Relaxed crystal structures

SrFe5Ni4Si4 (I4/mcm), relaxed in r2SCAN:
{"group": "I4/mcm", "cell": {"a": 7.974, "c": 11.506}, "sites": [["Sr", "4a", 0, 0, 0.25], ["Ni", "16k", 0.069, 0.2045, 0], ["Fe", "16l", 0.6189, 0.1189, 0.1829], ["Fe", "4d", 0, 0.5, 0], ["Si", "16l", 0.1777, 0.6777, 0.1121]]}

BaFeCo8Si4 (I4/mcm), relaxed in r2SCAN:
{"group": "I4/mcm", "cell": {"a": 7.806, "c": 11.845}, "sites": [["Ba", "4a", 0, 0, 0.25], ["Co", "16k", 0.0637, 0.2007, 0], ["Co", "16l", 0.6201, 0.1201, 0.1782], ["Fe", "4d", 0, 0.5, 0], ["Si", "16l", 0.1724, 0.6724, 0.1264]]}

CaFeCo8Si4 (I4/mcm), relaxed in r2SCAN:
{"group": "I4/mcm", "cell": {"a": 7.66, "c": 11.753}, "sites": [["Ca", "4a", 0, 0, 0.25], ["Co", "16k", 0.0651, 0.1987, 0], ["Co", "16l", 0.624, 0.124, 0.1793], ["Fe", "4d", 0, 0.5, 0], ["Si", "16l", 0.1723, 0.6723, 0.1292]]}

ScCo5Si2 (P4/mmm), relaxed in PBEsol:
{"group": "P4/mmm", "cell": {"a": 3.869, "c": 6.003}, "sites": [["Sc", "1a", 0, 0, 0], ["Co", "4i", 0, 0.5, 0.27], ["Co", "1d", 0.5, 0.5, 0.5], ["Si", "1c", 0.5, 0.5, 0], ["Si", "1b", 0, 0, 0.5]]}

Co5AlSi2 (P4/mmm), relaxed in PBEsol:
{"group": "P4/mmm", "cell": {"a": 2.653, "c": 12.067}, "sites": [["Co", "1a", 0, 0, 0], ["Co", "2h", 0.5, 0.5, 0.1326], ["Si", "2g", 0, 0, 0.2473], ["Co", "2h", 0.5, 0.5, 0.3609], ["Al", "1b", 0, 0, 0.5]]}

V3Co9Si4 (Pm-3m), relaxed in PBEsol:
{"group": "Pm-3m", "cell": {"a": 5.577}, "sites": [["Co", "1a", 0, 0, 0], ["V", "3c", 0, 0.5, 0.5], ["Co", "8g", 0.2513, 0.2513, 0.2513], ["Si", "1b", 0.5, 0.5, 0.5], ["Si", "3d", 0.5, 0, 0]]}

YFe5CoNi3Si4 (Ima2), relaxed in r2SCAN:
{"group": "Ima2", "cell": {"a": 11.413, "b": 7.843, "c": 7.932}, "sites": [["Y", "4a", 0, 0, 0], ["Co", "4b", 0.25, 0.2029, 0.0698], ["Ni", "4b", 0.25, 0.7958, 0.9357], ["Ni", "4b", 0.25, 0.0674, 0.8002], ["Ni", "4b", 0.25, 0.9331, 0.206], ["Fe", "4b", 0.25, 0.4968, 0.0027], ["Fe", "8c", 0.4332, 0.3781, 0.1217], ["Fe", "8c", 0.4324, 0.6203, 0.8833], ["Si", "8c", 0.3643, 0.6773, 0.1816], ["Si", "8c", 0.3656, 0.3205, 0.8252]]}

Fe4ZnSi3 (Im-3m), relaxed in PBEsol:
{"group": "Im-3m", "cell": {"a": 5.512}, "sites": [["Zn", "2a", 0, 0, 0], ["Si", "6b", 0, 0.5, 0.5], ["Fe", "8c", 0.25, 0.25, 0.25]]}

MgCo4NiSi2 (P4/mmm), relaxed in PBEsol:
{"group": "P4/mmm", "cell": {"a": 3.932, "c": 5.548}, "sites": [["Mg", "1a", 0, 0, 0], ["Co", "4i", 0, 0.5, 0.2621], ["Ni", "1d", 0.5, 0.5, 0.5], ["Si", "1c", 0.5, 0.5, 0], ["Si", "1b", 0, 0, 0.5]]}

Ti2Co6NiSi3 (P-3m1), relaxed in r2SCAN:
{"group": "P-3m1", "cell": {"a": 4.005, "c": 9.795}, "sites": [["Ni", "1a", 0, 0, 0], ["Co", "2d", "1/3", "2/3", 0.0784], ["Si", "2d", "1/3", "2/3", 0.8346], ["Co", "2c", 0, 0, 0.2431], ["Ti", "2d", "1/3", "2/3", 0.3305], ["Co", "2d", "1/3", "2/3", 0.5838], ["Si", "1b", 0, 0, 0.5]]}
